Relaxed structures: P63mc BeO(11-20) on I-42d CuAlS2(101)

3 cells of BeO(11-20) on 2 of CuAlS2(101), with [1-10-1] along [11-1]; the film is strained by +3.3% and −2.0% in the plane and −0.3% along its normal. The learned potential PET-MAD placed the film on the substrate, for up to three pairs of terminations. DFT then relaxed up to 6 Å on each side of the interface, with the rest of the substrate held and the rest of the film rigid, and the same atoms of each slab alone.

The interface (16 Al, 72 Be, 16 Cu, 72 O and 32 S atoms), relaxed in r2SCAN+rVV10:
208
Lattice="-2.6386 5.8518 0 -7.9158 -5.8518 0 0 0 48" pbc="T T F"
S -9.568 -1.872 6.878
S -4.291 -1.872 6.878
Cu -8.013 -3.168 7.487
Cu -5.374 2.683 7.487
Cu -8.242 -0.597 8.116
Cu -2.965 -0.597 8.116
S -6.486 -4.327 8.417
S -3.848 1.525 8.417
Al -5.192 -2.464 8.82
Al -2.554 3.387 8.82
S -6.527 -0.74 9.534
S -1.249 -0.739 9.534
Al -7.925 -4.789 10.115
Al -5.286 1.062 10.115
S -6.608 2.801 10.673
S -1.331 2.801 10.673
Cu -7.917 -1.281 11.277
Cu -2.64 -1.281 11.277
S -9.27 0.474 11.872
S -3.993 0.474 11.872
Cu -5.277 -3.618 12.461
Cu -2.639 2.234 12.461
S -6.596 -1.842 13.08
S -3.958 4.01 13.08
Al -5.277 -0.097 13.638
Al -2.639 5.755 13.638
S -6.562 1.663 14.227
S -1.285 1.663 14.227
Al -7.916 -2.428 14.816
Al -5.277 3.424 14.816
S -9.235 -0.683 15.373
S -3.958 -0.683 15.373
Cu -7.916 1.093 15.993
Cu -2.639 1.093 15.993
S -6.631 -2.999 16.582
S -3.993 2.853 16.582
Cu -5.277 -1.238 17.171
Cu -2.639 4.614 17.171
S -6.597 0.538 17.791
S -1.319 0.538 17.791
Al -7.916 -3.569 18.348
Al -5.277 2.283 18.348
S -9.2 -1.809 18.937
S -3.923 -1.809 18.937
Al -7.912 -0.046 19.534
Al -2.639 -0.04 19.508
S -6.627 -4.174 20.1
S -3.934 1.708 20.094
Cu -5.299 -2.416 20.656
Cu -2.599 3.478 20.784
S -6.583 -0.633 21.26
S -1.374 -0.582 21.282
Cu -5.205 1.115 21.916
Cu -7.891 -4.74 21.951
S -6.515 2.939 22.366
S -1.353 2.852 22.668
Al -7.842 -1.271 23.03
Al -2.832 -0.989 22.956
S -9.067 0.485 23.614
S -4.045 0.706 23.895
Al -5.088 -3.635 24.098
Al -2.918 2.597 24.295
S -6.357 -1.867 24.578
S -4.159 4.344 24.644
O -6.979 2.063 25.782
O -2.641 2.566 26.225
Be -5.179 -2.491 26.373
Be -2.782 -1.265 26.453
Be -7.433 0.752 26.482
Be -3.272 1.149 26.55
Be -9.034 -3.207 26.647
O -8.476 -1.825 26.563
O -4.332 -1.241 26.57
Be -9.47 -0.669 26.635
O -2.187 0.149 26.643
O -8.95 0.73 26.59
O -6.124 -2.738 27.73
Be -7.37 -1.632 27.688
Be -4.99 -0.386 27.688
O -6.679 -0.115 27.659
O -4.359 1.137 27.734
Be -3.261 3.537 27.726
Be -6.791 -4.232 27.763
O -8.435 -4.085 27.809
Be -1.194 0.28 27.796
O -4.867 3.662 27.753
O -2.635 4.996 27.793
Be -5.451 2.244 27.913
Be -8.944 -3.264 29.136
Be -5.171 -2.6 29.07
O -8.291 -1.769 29.131
Be -2.819 -1.325 29.105
O -4.476 -1.135 29.123
Be -9.545 -0.678 29.132
Be -7.222 0.615 29.076
O -8.872 0.812 29.141
Be -3.363 1.241 29.125
O -6.545 2.116 29.054
O -2.702 2.733 29.069
O -2.147 0.146 29.17
O -6.097 -2.756 30.44
Be -7.343 -1.645 30.444
Be -5.008 -0.355 30.441
O -6.664 -0.157 30.429
O -4.348 1.146 30.439
Be -3.249 3.542 30.435
O -4.913 3.715 30.44
Be -6.758 -4.247 30.453
O -8.424 -4.071 30.461
Be -1.187 0.294 30.465
Be -5.594 2.244 30.457
O -2.59 5.029 30.455
Be -8.96 -3.277 31.786
Be -5.149 -2.627 31.785
O -8.304 -1.787 31.785
Be -2.804 -1.326 31.786
O -4.47 -1.147 31.786
Be -9.546 -0.676 31.785
O -2.147 0.164 31.785
Be -7.201 0.624 31.786
O -8.867 0.804 31.786
Be -3.39 1.274 31.785
O -6.545 2.115 31.785
O -2.711 2.755 31.786
Be -6.762 -4.252 33.126
O -8.427 -4.073 33.126
O -6.105 -2.762 33.125
Be -7.348 -1.652 33.125
Be -5.002 -0.351 33.126
O -6.668 -0.171 33.126
Be -1.191 0.299 33.125
O -4.346 1.139 33.125
Be -5.589 2.249 33.125
Be -3.243 3.55 33.126
O -4.909 3.73 33.126
O -2.587 5.041 33.125
Be -8.96 -3.277 34.466
Be -5.149 -2.627 34.466
O -8.304 -1.787 34.466
Be -2.804 -1.326 34.466
O -4.47 -1.147 34.466
Be -9.546 -0.676 34.466
O -2.147 0.164 34.466
Be -7.201 0.624 34.466
O -8.867 0.804 34.466
Be -3.39 1.274 34.466
O -6.545 2.115 34.466
O -2.711 2.755 34.466
Be -6.762 -4.252 35.806
O -8.427 -4.073 35.806
O -6.105 -2.762 35.806
Be -7.348 -1.652 35.806
Be -5.002 -0.351 35.806
O -6.668 -0.171 35.806
Be -1.191 0.299 35.806
O -4.346 1.139 35.806
Be -5.589 2.249 35.806
Be -3.243 3.55 35.806
O -4.909 3.73 35.806
O -2.587 5.041 35.806
Be -8.96 -3.277 37.147
Be -5.149 -2.627 37.146
O -8.304 -1.787 37.146
Be -2.804 -1.326 37.147
O -4.47 -1.147 37.147
Be -9.546 -0.676 37.146
O -2.147 0.164 37.146
Be -7.201 0.624 37.147
O -8.867 0.804 37.147
Be -3.39 1.274 37.146
O -6.545 2.115 37.146
O -2.711 2.755 37.147
Be -6.767 -4.249 38.461
O -8.43 -4.069 38.477
O -6.1 -2.763 38.476
Be -7.344 -1.651 38.461
Be -5.008 -0.347 38.461
O -6.671 -0.168 38.477
Be -1.188 0.3 38.461
O -4.341 1.138 38.476
Be -5.585 2.251 38.461
Be -3.248 3.554 38.461
O -4.912 3.733 38.477
O -2.582 5.039 38.476
O -8.302 -1.789 39.834
O -4.473 -1.149 39.835
O -2.145 0.161 39.834
O -8.871 0.802 39.835
O -6.543 2.112 39.834
O -2.714 2.752 39.835
Be -8.98 -3.271 39.866
Be -5.137 -2.637 39.867
Be -2.823 -1.32 39.866
Be -9.535 -0.687 39.867
Be -7.221 0.631 39.866
Be -3.378 1.264 39.867
Be -6.888 -4.09 40.934
Be -7.145 -1.633 40.93
Be -5.129 -0.188 40.934
Be -0.988 0.318 40.93
Be -5.386 2.268 40.93
Be -3.37 3.713 40.934
O -8.417 -4.111 41.113
O -6.142 -2.784 41.115
O -6.658 -0.21 41.113
O -4.383 1.117 41.115
O -4.899 3.691 41.113
O -2.624 5.018 41.115

The strained slab of P63mc BeO(11-20) alone (72 Be and 72 O atoms), relaxed in r2SCAN+rVV10:
144
Lattice="-2.6386 5.8518 0 -7.9158 -5.8518 0 0 0 28" pbc="T T F"
O -8.323 -1.796 6.675
O -4.436 -1.175 6.676
O -2.166 0.155 6.675
O -8.833 0.775 6.676
O -6.564 2.105 6.675
O -2.676 2.726 6.676
Be -9.065 -3.104 6.849
Be -4.927 -2.596 6.849
Be -2.908 -1.153 6.849
Be -9.325 -0.645 6.848
Be -7.306 0.797 6.849
Be -3.168 1.305 6.849
Be -6.761 -4.238 7.916
Be -7.317 -1.653 7.915
Be -5.002 -0.337 7.917
Be -1.16 0.298 7.915
Be -5.558 2.248 7.915
Be -3.243 3.564 7.917
O -8.411 -4.064 7.952
O -6.082 -2.753 7.951
O -6.652 -0.162 7.951
O -4.323 1.148 7.95
O -4.893 3.739 7.951
O -2.564 5.049 7.95
Be -8.945 -3.267 9.329
Be -5.129 -2.618 9.329
O -8.279 -1.777 9.316
Be -2.788 -1.316 9.329
O -4.453 -1.133 9.316
Be -9.527 -0.667 9.329
O -2.122 0.174 9.316
Be -7.186 0.634 9.329
O -8.85 0.817 9.315
Be -3.37 1.283 9.329
O -6.52 2.124 9.315
O -2.693 2.768 9.316
Be -6.745 -4.244 10.646
Be -7.331 -1.644 10.646
Be -4.986 -0.343 10.646
Be -1.175 0.307 10.646
Be -5.572 2.257 10.646
Be -3.227 3.558 10.646
O -8.406 -4.064 10.651
O -6.086 -2.751 10.65
O -6.647 -0.162 10.651
O -4.327 1.15 10.65
O -4.888 3.739 10.651
O -2.568 5.051 10.65
Be -8.941 -3.267 11.987
Be -5.13 -2.617 11.987
O -8.285 -1.776 11.987
Be -2.784 -1.316 11.987
O -4.45 -1.137 11.987
Be -9.527 -0.666 11.987
O -2.128 0.174 11.987
Be -7.182 0.635 11.987
O -8.848 0.814 11.987
Be -3.37 1.284 11.987
O -6.526 2.125 11.987
O -2.691 2.765 11.987
Be -6.742 -4.242 13.328
O -8.408 -4.062 13.328
O -6.086 -2.752 13.327
Be -7.328 -1.641 13.327
Be -4.983 -0.341 13.328
O -6.649 -0.161 13.328
Be -1.172 0.309 13.327
O -4.327 1.15 13.327
Be -5.569 2.26 13.327
Be -3.224 3.56 13.328
O -4.89 3.74 13.328
O -2.568 5.051 13.327
Be -8.941 -3.267 14.668
Be -5.13 -2.617 14.667
O -8.285 -1.776 14.667
Be -2.784 -1.316 14.668
O -4.45 -1.137 14.668
Be -9.527 -0.666 14.667
O -2.128 0.174 14.667
Be -7.182 0.635 14.668
O -8.848 0.814 14.668
Be -3.37 1.284 14.667
O -6.526 2.125 14.667
O -2.691 2.765 14.668
Be -6.742 -4.242 16.008
O -8.408 -4.062 16.008
O -6.086 -2.752 16.007
Be -7.328 -1.641 16.007
Be -4.983 -0.341 16.008
O -6.649 -0.161 16.008
Be -1.172 0.309 16.007
O -4.327 1.15 16.007
Be -5.569 2.26 16.007
Be -3.224 3.56 16.008
O -4.89 3.74 16.008
O -2.568 5.051 16.007
Be -8.941 -3.267 17.348
Be -5.13 -2.617 17.348
O -8.285 -1.776 17.348
Be -2.784 -1.316 17.348
O -4.45 -1.137 17.348
Be -9.527 -0.666 17.348
O -2.128 0.174 17.348
Be -7.182 0.635 17.348
O -8.848 0.814 17.348
Be -3.37 1.284 17.348
O -6.526 2.125 17.348
O -2.691 2.765 17.348
Be -6.747 -4.238 18.663
O -8.411 -4.059 18.678
O -6.081 -2.753 18.678
Be -7.325 -1.64 18.663
Be -4.988 -0.337 18.663
O -6.652 -0.158 18.678
Be -1.168 0.31 18.663
O -4.322 1.148 18.678
Be -5.566 2.261 18.663
Be -3.229 3.564 18.663
O -4.893 3.743 18.678
O -2.563 5.049 18.678
O -8.283 -1.779 20.036
O -4.454 -1.139 20.037
O -2.126 0.172 20.036
O -8.852 0.812 20.037
O -6.524 2.122 20.036
O -2.695 2.763 20.037
Be -8.961 -3.26 20.068
Be -5.118 -2.627 20.069
Be -2.804 -1.31 20.068
Be -9.516 -0.677 20.069
Be -7.202 0.641 20.068
Be -3.359 1.274 20.069
Be -6.869 -4.079 21.135
Be -7.126 -1.623 21.132
Be -5.11 -0.178 21.135
Be -0.969 0.328 21.132
Be -5.367 2.279 21.132
Be -3.351 3.723 21.135
O -8.398 -4.101 21.315
O -6.122 -2.774 21.316
O -6.639 -0.199 21.315
O -4.363 1.127 21.316
O -4.88 3.702 21.315
O -2.604 5.029 21.316

The interface (16 Al, 72 Be, 16 Cu, 72 O and 32 S atoms), relaxed in r2SCAN+rVV10:
208
Lattice="-2.6386 5.8518 0 -7.9158 -5.8518 0 0 0 48" pbc="T T F"
S -6.588 -4.226 6.854
S -3.95 1.626 6.854
S -6.609 -0.674 7.786
S -1.332 -0.674 7.786
Al -5.691 -2.648 8.011
Al -3.052 3.203 8.011
Al -7.905 -4.879 8.491
Al -5.266 0.973 8.491
S -9.143 -3.061 9.195
S -6.504 2.791 9.195
Cu -7.759 -1.277 9.654
Cu -2.482 -1.278 9.654
S -9.264 0.417 10.308
S -3.987 0.417 10.308
Cu -5.319 -3.644 10.857
Cu -2.68 2.208 10.857
S -6.584 -1.848 11.534
S -3.945 4.004 11.534
Al -5.277 -0.097 12.082
Al -2.639 5.755 12.082
S -6.562 1.663 12.671
S -1.285 1.663 12.671
Al -7.916 -2.428 13.26
Al -5.277 3.424 13.26
S -9.235 -0.683 13.817
S -3.958 -0.683 13.817
Cu -7.916 1.093 14.437
Cu -2.639 1.093 14.437
S -6.631 -2.999 15.026
S -3.993 2.853 15.026
Cu -5.277 -1.238 15.615
Cu -2.639 4.614 15.615
S -6.597 0.538 16.235
S -1.319 0.538 16.235
Al -7.916 -3.569 16.792
Al -5.277 2.283 16.792
S -9.2 -1.809 17.381
S -3.923 -1.809 17.381
Al -7.916 -0.048 17.97
Al -2.639 -0.048 17.97
S -6.596 -4.156 18.528
S -3.958 1.696 18.528
Cu -5.277 -2.38 19.148
Cu -2.639 3.472 19.148
S -6.588 -0.61 19.711
S -1.349 -0.613 19.749
Cu -7.955 -4.676 20.323
Cu -5.241 1.141 20.371
S -6.564 2.94 20.921
S -1.343 2.957 20.954
Al -7.892 -1.183 21.453
Al -2.598 -1.203 21.541
S -9.086 0.639 21.966
S -3.866 0.586 22.128
Al -5.231 -3.44 22.686
Al -2.522 2.309 22.79
S -6.579 -1.685 23.225
Cu -0.188 0.1 23.246
S -3.958 4.04 23.343
Cu -5.575 0.308 23.523
S -1.316 1.539 24.454
S -6.761 1.907 24.52
Cu -3.059 -1.984 24.744
Cu -7.603 -2.928 24.78
Be -5.297 -3.859 26.444
O -4.084 -1.283 26.443
O -6.403 -2.641 26.452
O -8.598 0.611 26.547
O -4.614 1.265 26.55
Be -5.656 -1.309 26.643
O -2.919 5.163 26.555
Be -7.487 -5.206 26.664
Be -3.567 0.166 26.673
Be -3.934 2.606 26.737
O -2.432 2.657 26.68
Be -1.889 4.05 26.739
O -8.088 -4.256 27.819
Be -7.4 -2.789 27.771
Be -3.575 -2.159 27.78
O -8.626 -1.679 27.821
Be -1.258 -0.825 27.793
O -6.301 -0.378 27.764
Be -7.99 -0.186 27.764
O -2.483 0.279 27.827
Be -5.65 1.124 27.757
Be -1.818 1.777 27.825
O -6.895 2.22 27.754
O -4.596 3.547 27.837
Be -5.2 -3.769 29.133
O -6.444 -2.653 29.143
O -4.128 -1.346 29.141
Be -7.536 -5.065 29.175
Be -9.594 -1.814 29.195
Be -5.787 -1.163 29.164
Be -3.446 0.143 29.181
O -8.509 0.602 29.168
O -4.696 1.248 29.17
O -2.364 2.558 29.215
Be -4.027 2.737 29.2
O -2.927 5.148 29.18
O -8.075 -4.268 30.506
Be -7.392 -2.787 30.493
Be -3.591 -2.139 30.494
O -8.634 -1.678 30.51
Be -1.24 -0.836 30.503
O -6.318 -0.37 30.494
Be -7.981 -0.183 30.497
O -2.488 0.267 30.507
Be -5.642 1.117 30.496
Be -1.823 1.76 30.514
O -6.888 2.224 30.488
O -4.57 3.536 30.512
Be -7.545 -5.065 31.841
Be -5.2 -3.764 31.84
O -6.442 -2.654 31.84
Be -9.598 -1.814 31.84
O -4.12 -1.343 31.841
Be -5.786 -1.164 31.841
Be -3.441 0.137 31.84
O -8.518 0.607 31.841
O -4.683 1.247 31.84
O -2.361 2.558 31.841
Be -4.027 2.737 31.841
O -2.924 5.148 31.84
O -8.078 -4.269 33.181
Be -7.399 -2.789 33.181
Be -3.587 -2.139 33.181
O -8.641 -1.679 33.181
Be -1.242 -0.838 33.181
O -6.319 -0.368 33.181
Be -7.985 -0.188 33.181
O -2.484 0.272 33.181
Be -5.64 1.112 33.181
Be -1.828 1.762 33.181
O -6.882 2.222 33.181
O -4.56 3.533 33.181
Be -7.545 -5.065 34.521
Be -5.2 -3.764 34.521
O -6.442 -2.654 34.521
Be -9.598 -1.814 34.521
O -4.12 -1.343 34.521
Be -5.786 -1.164 34.521
Be -3.441 0.137 34.521
O -8.518 0.607 34.521
O -4.683 1.247 34.521
O -2.361 2.558 34.521
Be -4.027 2.737 34.521
O -2.924 5.148 34.521
O -8.078 -4.269 35.862
Be -7.399 -2.789 35.861
Be -3.587 -2.139 35.862
O -8.641 -1.679 35.861
Be -1.242 -0.838 35.861
O -6.319 -0.368 35.862
Be -7.985 -0.188 35.862
O -2.484 0.272 35.861
Be -5.64 1.112 35.861
Be -1.828 1.762 35.862
O -6.882 2.222 35.861
O -4.56 3.533 35.862
Be -7.545 -5.065 37.202
Be -5.2 -3.764 37.201
O -6.442 -2.654 37.201
Be -9.598 -1.814 37.201
O -4.12 -1.343 37.202
Be -5.786 -1.164 37.202
Be -3.441 0.137 37.201
O -8.518 0.607 37.202
O -4.683 1.247 37.201
O -2.361 2.558 37.202
Be -4.027 2.737 37.202
O -2.924 5.148 37.201
O -8.075 -4.273 38.532
Be -7.402 -2.79 38.516
Be -3.582 -2.143 38.517
O -8.646 -1.677 38.531
Be -1.245 -0.839 38.516
O -6.316 -0.371 38.532
Be -7.98 -0.192 38.517
O -2.489 0.273 38.531
Be -5.643 1.111 38.516
Be -1.823 1.758 38.517
O -6.887 2.224 38.531
O -4.557 3.53 38.532
Be -7.526 -5.071 39.922
Be -5.212 -3.754 39.922
O -6.445 -2.651 39.89
Be -9.609 -1.803 39.922
O -4.117 -1.341 39.891
Be -5.766 -1.17 39.922
Be -3.452 0.147 39.922
O -8.514 0.609 39.891
O -4.686 1.25 39.89
O -2.358 2.56 39.891
Be -4.007 2.731 39.922
O -2.926 5.151 39.89
Be -7.602 -2.808 40.986
Be -3.461 -2.302 40.989
Be -1.445 -0.857 40.986
Be -7.858 -0.351 40.989
Be -5.843 1.093 40.986
Be -1.702 1.599 40.989
O -8.088 -4.231 41.169
O -8.605 -1.657 41.17
O -6.329 -0.33 41.169
O -2.448 0.294 41.17
O -6.846 2.245 41.17
O -4.57 3.571 41.169
